Tetragonal La2NiAl4Ge2 from first principles

The starting structure is a guess, made by putting other elements into another crystal's structure, and relaxing or resizing it with learned potentials.

How was it computed?
The geometry is from r2SCAN (VASP, 500 eV cutoff) under symmetry constraints. Single-point runs followed with the hybrid HSE06 (VASP). Values from PBEsol (VASP) and the machine-learned potential PET-OMat-S follow a separate relaxation.

Computing times, on virtual CPUs of a shared Intel Xeon server
Method | k-points | One run
r2SCAN (VASP) | 7×7×7 | not given
PBEsol (VASP) | 7×7×7 | not given
r2SCAN-L (VASP) | 7×7×7 | not given
HSE06 (VASP) | 8×8×8 | not given
PET-OMat-S | n/a | under 1 s on 1 CPU
PBEsol+DMFT (w2dynamics) | 8×8×8 | 6.9 min on 8 CPUs
One run is the wall time to compute the 9-atom cell from scratch, at fixed geometry with those k-points, plus any analysis of its bands, orbitals and charges, which differs between methods. HSE06 (VASP) takes its exact exchange from every second k-point along each axis. DMFT's k-points and times are for primitive cells, which can have fewer atoms, and one run covers its bands and all the iterations of its loop.

The properties listed below are for a state with no moment on Ni. HSE06 tends to make a metal's bands too wide and its moments too large, so a GGA is often nearer to measurement. The density of states is a broadened average over interpolated bands, and can be 20% or more from the value at the Fermi level itself. The k-mesh alone can make changes of about 3% in the density of states, so its trend here is hardly resolved.

Where are the atoms?
Tetragonal, I4/mmm (No. 139), with a = 4.259 Å, c = 19.966 Å
Al 8g (0, 1/2, 0.0645)
Ni 2a (0, 0, 0)
Ge 4e (0, 0, 0.3464)
La 4e (0, 0, 0.1839)

What is known of its stability?
At 0 K, PET-OMat-S finds it unstable, with imaginary vibration in a supercell of 36 atoms (down to 43i cm⁻¹).

What does the calculation predict?
Property | r2SCAN | HSE06 | PBEsol | PET-OMat-S
Formation energy (eV/atom) | −0.674 | n/a | −0.650 | −0.625
Volume per atom (Å³) | 20.12 | n/a | 19.71 | 20.44
Bulk modulus (GPa) | n/a | n/a | n/a | 72
Density of states at E_F (states/eV per atom) | 0.50 | 0.34 | 0.50 | n/a

It has no band gap in r2SCAN. It has none in HSE06 either. Dynamical mean-field theory (PBEsol+DMFT in w2dynamics; U = 8.5 eV and J = 0.93 eV on Ni d; no 4f states) describes the paramagnet at 600 K. Such results depend on U and J. The paramagnet is a Fermi liquid. It has a mass enhancement of 1.0 and no large unscreened d moment.